Relaxed structures from a DFT study of the gas-phase protolysis InF3 + HCl → InClF2 + HF

They can include metastable forms and fragments. Learned potentials proposed many of the starting structures.

The products' complex (1 Cl, 3 F, 1 H and 1 In atoms, singlet), relaxed in ωB97X-D3(BJ):
6
pbc="F F F"
In -0.072 0.58 -0.395
F -0.809 0.156 -2.118
F -1.168 -0.208 1.085
F 0.716 -1.441 0.382
Cl 1.412 2.222 0.103
H -0.078 -1.309 0.943

The reactants' complex (1 Cl, 3 F, 1 H and 1 In atoms, singlet), relaxed in ωB97X-D3(BJ):
6
pbc="F F F"
In -0.235 0.404 -0.648
F -1.608 -0.546 -1.613
F 1.272 1.178 -1.57
F -0.662 1.072 1.144
Cl 0.868 -1.462 0.905
H 0.365 -0.646 1.782
